Relaxed crystal structures

Tl2HfO3 (P21/m), relaxed in r2SCAN:
{"group": "P2_1/m", "cell": {"a": 9.319, "b": 3.289, "c": 7.945, "beta": 103.79}, "sites": [["Tl", "2e", 0.1129, 0.25, 0.3262], ["Tl", "2e", 0.2604, 0.25, -0.0752], ["Hf", "2e", 0.5526, 0.25, 0.6899], ["O", "2e", 0.3821, 0.25, 0.4623], ["O", "2e", 0.5068, 0.25, 0.1869], ["O", "2e", 0.7653, 0.25, 0.8295]]}
